Relaxed crystal structures

Ba5Bi5O13 (C2), relaxed in r2SCAN:
{"group": "C2", "cell": {"a": 11.173, "b": 5.968, "c": 25.743, "beta": 101.4}, "sites": [["Ba", "4c", 0.0409, 0.0575, 0.1513], ["Ba", "4c", 0.0745, 0.4607, 0.649], ["Ba", "4c", 0.148, 0.9033, 0.4594], ["Ba", "4c", 0.1572, 0.6026, 0.954], ["Ba", "4c", 0.2214, 0.5, 0.2501], ["Bi", "2a", 0, 0.1009, 0], ["Bi", "2b", 0, 0.4258, 0.5], ["Bi", "4c", 0.0746, 0.9826, 0.3012], ["Bi", "4c", 0.1177, 0.5221, 0.8006], ["Bi", "4c", 0.1906, 0.5795, 0.1029], ["Bi", "4c", 0.2265, 0.9309, 0.6059], ["O", "4c", -0.0001, 0.7844, 0.2344], ["O", "4c", 0.0137, 0.2747, 0.2442], ["O", "4c", 0.0883, 1.0002, 0.6683], ["O", "4c", 0.0295, 0.5971, 0.1326], ["O", "4c", 0.1224, 0.8679, 0.0427], ["O", "4c", 0.0773, 0.7048, 0.551], ["O", "4c", 0.1483, 0.2106, 0.5679], ["O", "4c", 0.1074, 0.1165, 0.9423], ["O", "4c", 0.1608, 0.4023, 0.4544], ["O", "4c", 0.1262, 0.3662, 0.039], ["O", "4c", 0.2483, 0.7941, 0.8442], ["O", "4c", 0.1339, 0.6541, 0.3439], ["O", "4c", 0.2302, 0.5102, 0.7432]]}
